Relaxed surfaces of Ga3CuTe2As2 (C2)

Miller indices refer to the conventional cell with roughly a = 13.0 Å, b = 5.8 Å, c = 5.8 Å, beta = 116.6°. A slab's termination, or an adsorbate's site, needn't be the most stable one. Unless it was free, the lattice is the bulk crystal's, which may come from another functional.

A (101) slab (10 As, 5 Cu, 15 Ga and 10 Te atoms), relaxed in r2SCAN+rVV10:
40
Lattice="5.8322 0 0 0 16.3956 0 0 0 22.8688" pbc="T T F"
As 1.562 0.088 6.884
Te 1.43 8.155 7.129
Te 1.552 12.357 7.123
As 1.506 4.112 7.193
Ga 0.499 1.99 7.788
Cu 0.267 10.301 7.788
Ga 0.439 14.623 7.762
Ga 0.2 5.995 7.95
Cu 2.369 0.019 9.162
Ga 2.844 4.233 9.227
As 4.307 10.269 9.236
Ga 2.991 8.234 9.261
Te 4.217 1.938 9.371
Te 4.187 14.454 9.381
As 4.267 6.173 9.528
Ga 2.757 12.128 9.468
Ga 5.675 10.424 11.227
Cu 5.656 6.139 11.434
Te 1.354 8.197 11.399
Ga 0.068 14.337 11.434
As 1.389 16.382 11.35
Te 1.354 4.08 11.47
As 1.389 12.292 11.519
Ga 5.675 1.854 11.641
As 4.267 6.105 13.34
Ga 2.757 0.15 13.401
Te 4.217 10.34 13.498
Te 4.187 14.22 13.488
As 4.307 2.009 13.633
Ga 2.991 4.043 13.608
Ga 2.844 8.044 13.642
Cu 2.369 12.259 13.706
Ga 0.2 6.283 14.919
Cu 0.267 1.977 15.081
Ga 0.499 10.287 15.081
Ga 0.439 14.05 15.106
Te 1.43 4.122 15.74
As 1.506 8.165 15.676
Te 1.552 16.316 15.745
As 1.562 12.189 15.985

A (001) slab (12 As, 6 Cu, 18 Ga and 12 Te atoms), relaxed in r2SCAN+rVV10 with the first 22 atoms held:
48
Lattice="7.1047 0 0 2.3171 10.6367 0 0 0 29.9831" pbc="T T F"
Te 5.878 1.084 11.702
Te 3.484 6.402 11.702
Cu 3.493 1.743 12.371
Cu 8.204 7.062 12.371
Te 7.117 4.839 13.04
Te 4.723 10.158 13.04
Ga 7.007 0.004 13.888
Ga 4.613 5.322 13.888
As 3.557 3.158 14.243
As 8.268 8.476 14.243
Ga 1.281 3.517 14.992
Ga 5.992 8.836 14.992
As 7.145 1.575 15.74
As 4.752 6.894 15.74
Ga 4.826 2.22 16.095
Ga 2.432 7.538 16.095
Te 3.527 0.025 16.943
Te 8.238 5.344 16.943
Cu 1.142 0.685 17.612
Cu 5.853 6.004 17.612
Te 4.766 3.781 18.281
Te 2.372 9.099 18.281
Te 4.661 0.295 7.632
Te 2.425 5.936 7.659
Cu 5.671 2.458 7.963
As 3.549 9.461 8.856
Ga 7.392 6.312 8.978
Ga 2.501 0.853 9.062
As 5.945 4.378 9.081
Ga 3.584 4.713 9.636
Ga 8.409 9.944 9.686
As 2.422 2.747 10.513
As 7.098 8.071 10.548
Ga 4.724 8.597 10.817
Ga 7.169 3.256 10.877
Ga 2.284 4.266 19.091
Ga 7.01 9.61 19.178
As 1.126 2.171 19.45
As 5.81 7.477 19.462
Ga 5.948 2.397 20.285
Ga 3.582 7.946 20.357
Ga 2.422 0.798 20.914
As 2.292 5.93 20.89
Ga 7.001 6.142 21.03
As 4.791 0.425 21.134
Cu 3.853 4.817 22.048
Te 3.431 9.672 22.261
Te 6.132 4.106 22.405

A (11-1) slab (6 As, 3 Cu, 9 Ga and 6 Te atoms), relaxed in r2SCAN+rVV10 with the first 8 atoms held:
24
Lattice="7.1047 0 0 2.3601 6.7541 0 0 0 24.8209" pbc="T T F"
Cu 5.972 1.588 11.257
Te 3.587 2.523 11.347
As 8.268 5.996 11.34
Ga 3.439 5.189 11.533
Ga 6.999 5.151 13.236
Te 7.059 2.47 13.404
As 4.679 5.834 13.512
Ga 2.458 1.508 13.564
As 3.458 2.459 6.983
Te 8.212 5.86 7.114
Ga 5.527 1.633 7.831
Cu 3.225 4.63 7.767
Ga 2.311 1.832 8.968
Te 4.73 5.89 9.335
As 7.116 2.503 9.409
Ga 7.259 4.936 9.366
As 3.544 2.627 15.481
Te 8.375 5.8 15.473
Cu 3.859 5.007 15.588
Ga 5.786 1.695 15.652
Ga 6.487 4.67 16.895
Ga 1.958 1.652 16.985
As 6.877 2.421 17.738
Te 4.513 5.971 17.952

A (11-1) slab (6 As, 3 Cu, 9 Ga and 6 Te atoms), relaxed in r2SCAN+rVV10 with the first 8 atoms held:
24
Lattice="7.1047 0 0 2.3601 6.7541 0 0 0 24.8209" pbc="T T F"
Cu 5.972 1.588 11.257
Te 3.587 2.523 11.347
As 8.268 5.996 11.34
Ga 3.439 5.189 11.533
Ga 6.999 5.151 13.236
Te 7.059 2.47 13.404
As 4.679 5.834 13.512
Ga 2.458 1.508 13.564
As 3.454 2.46 6.984
Te 8.21 5.864 7.107
Ga 5.53 1.641 7.829
Cu 3.228 4.637 7.764
Ga 2.311 1.835 8.974
Te 4.734 5.892 9.335
As 7.116 2.505 9.409
Ga 7.264 4.938 9.366
As 3.545 2.618 15.48
Te 8.374 5.786 15.469
Cu 3.888 4.998 15.599
Ga 5.786 1.675 15.653
Ga 6.412 4.671 16.828
Ga 1.935 1.669 16.981
As 6.858 2.444 17.725
Te 4.489 5.999 17.962

A (210) slab (10 As, 5 Cu, 15 Ga and 10 Te atoms), relaxed in r2SCAN+rVV10 with the first 8 atoms held:
40
Lattice="5.8408 0 0 -0.1216 16.4696 0 0 0 22.7704" pbc="T T F"
Cu 5.719 14.515 11.247
Ga 5.578 2.081 11.325
Te 4.3 8.224 11.305
Ga 0.141 10.32 11.329
As 4.321 16.398 11.347
As 4.258 4.122 11.422
Te 4.279 12.398 11.362
Ga 5.78 6.003 11.523
As 4.158 8.266 6.844
As 4.068 4.177 7.013
Te 4.278 0.023 7.094
Te 4.236 12.288 7.139
Ga 5.145 6.226 7.602
Cu 5.255 2.307 7.677
Ga 5.429 9.953 7.841
Ga 5.506 14.459 7.907
Cu 3.085 8.337 8.998
Te 1.395 2.096 9.228
Ga 3.138 4.176 9.214
Te 1.423 6.29 9.305
As 1.495 10.133 9.303
Ga 2.581 12.304 9.266
Ga 2.84 16.43 9.4
As 1.422 14.431 9.469
Te 1.481 2.162 13.388
As 1.515 6.089 13.409
Ga 2.603 8.304 13.441
Te 1.322 14.336 13.364
Ga 2.943 16.437 13.361
Cu 3.04 4.256 13.462
As 1.25 10.312 13.507
Ga 2.89 12.097 13.706
Ga 5.473 6.214 14.873
Ga 5.336 1.876 15.034
Cu 5.283 10.445 14.964
Ga 5.101 14.314 15.033
Te 4.116 8.263 15.646
As 3.962 16.406 15.609
Te 4.25 4.095 15.793
As 4.11 12.289 15.76
